Relaxed structures: Cu3BiS4

In Cu3BiS4, a fraction x of the Cu atoms was replaced by Li. Every composition used one cell of 8 atoms with 3 of these sites, and the atoms and the lattice relaxed.

Cu3BiS4 (I-42m), relaxed in WC (SIESTA):
{"group": "I-42m", "cell": {"a": 5.464, "c": 10.786}, "sites": [["Bi", "2a", 0, 0, 0], ["Cu", "2b", 0, 0, 0.5], ["Cu", "4d", 0, 0.5, 0.25], ["S", "8i", 0.218, 0.218, 0.6403]]}

LiCu2BiS4 (I-42m), relaxed in PBEsol (our DFT code):
{"group": "I-42m", "cell": {"a": 5.445, "c": 10.991}, "sites": [["Bi", "2a", 0, 0, 0], ["Cu", "4d", 0, 0.5, 0.25], ["Li", "2b", 0, 0, 0.5], ["S", "8i", 0.2334, 0.2334, 0.6438]]}

LiCu2BiS4 (I-42m), relaxed in r2SCAN+SOC (our DFT code):
{"group": "I-42m", "cell": {"a": 5.498, "c": 11.061}, "sites": [["Bi", "2a", 0, 0, 0], ["Cu", "4d", 0, 0.5, 0.25], ["Li", "2b", 0, 0, 0.5], ["S", "8i", 0.2362, 0.2362, 0.6426]]}

LiCu2BiS4 (I-42m), relaxed in HSE06 (our DFT code):
{"group": "I-42m", "cell": {"a": 5.564, "c": 10.887}, "sites": [["Bi", "2a", 0, 0, 0], ["Cu", "4d", 0, 0.5, 0.25], ["Li", "2b", 0, 0, 0.5], ["S", "8i", 0.2462, 0.2462, 0.6373]]}

LiCu2BiS4 (I-42m), relaxed in WC (SIESTA):
{"group": "I-42m", "cell": {"a": 5.475, "c": 11.099}, "sites": [["Bi", "2a", 0, 0, 0], ["Cu", "4d", 0, 0.5, 0.25], ["Li", "2b", 0, 0, 0.5], ["S", "8i", 0.23, 0.23, 0.6436]]}

Li2CuBiS4 (I-42m), relaxed in r2SCAN+SOC (our DFT code):
{"group": "I-42m", "cell": {"a": 5.51, "c": 11.296}, "sites": [["Bi", "2a", 0, 0, 0], ["Cu", "2b", 0, 0, 0.5], ["Li", "4d", 0, 0.5, 0.25], ["S", "8i", 0.2311, 0.2311, 0.6249]]}

Li2CuBiS4 (I-42m), relaxed in HSE06 (our DFT code):
{"group": "I-42m", "cell": {"a": 5.502, "c": 11.346}, "sites": [["Bi", "2a", 0, 0, 0], ["Cu", "2b", 0, 0, 0.5], ["Li", "4d", 0, 0.5, 0.25], ["S", "8i", 0.2389, 0.2389, 0.6245]]}

Li3BiS4 (I-42m), relaxed in PBEsol (our DFT code):
{"group": "I-42m", "cell": {"a": 5.669, "c": 10.917}, "sites": [["Bi", "2a", 0, 0, 0], ["Li", "2b", 0, 0, 0.5], ["Li", "4d", 0, 0.5, 0.25], ["S", "8i", 0.2497, 0.2497, 0.6315]]}

Li3BiS4 (I-42m), relaxed in WC (SIESTA):
{"group": "I-42m", "cell": {"a": 5.711, "c": 10.97}, "sites": [["Bi", "2a", 0, 0, 0], ["Li", "2b", 0, 0, 0.5], ["Li", "4d", 0, 0.5, 0.25], ["S", "8i", 0.2473, 0.2473, 0.6331]]}
